Relaxed structures from a DFT study of a free-standing (001) film of 6 cation layers cut from θ (C2/m) Al2O3; indexed on a 11.8 × 2.9 × 5.6 Å cell, in-plane lattice relaxed, with areas as cut, bare

They can include metastable forms, forms that only their symmetry keeps from distorting, and reference structures, such as a clean host or a free molecule. Many lattices were held, and may come from another functional. Learned potentials proposed many of the starting structures, and made any amorphous part.

A film (12 Al and 18 O atoms), relaxed in r2SCAN+rVV10 with the lattice free:
30
Lattice="2.881 -0.0003 0 1.4399 5.3046 0 0 0 30.4" pbc="T T F"
O 1.44 2.335 7.001
O 1.444 5.048 7.539
Al 1.445 0.762 7.619
Al 1.444 3.421 8.309
O 1.445 1.26 9.339
O 2.885 3.473 9.445
Al 2.886 1.577 10.38
O 1.444 5.227 11.098
Al 2.884 4.192 11.248
O 1.445 2.536 11.488
O 2.884 4.048 13.102
Al 1.445 2.316 13.349
O 2.886 1.268 13.519
Al 1.444 4.903 14.207
O 1.444 3.101 15.01
O 2.885 5.158 15.39
Al 2.885 3.356 16.193
O 2.884 1.686 16.882
Al 1.444 0.639 17.051
O 1.444 4.211 17.298
O 1.444 0.418 18.912
Al 1.445 4.067 19.152
O 2.885 3.032 19.302
Al 2.884 1.377 20.02
O 1.444 4.786 20.955
O 1.444 1.694 21.061
Al 2.884 4.838 22.091
Al 1.444 2.192 22.781
O 2.884 3.211 22.861
O 1.448 0.619 23.399
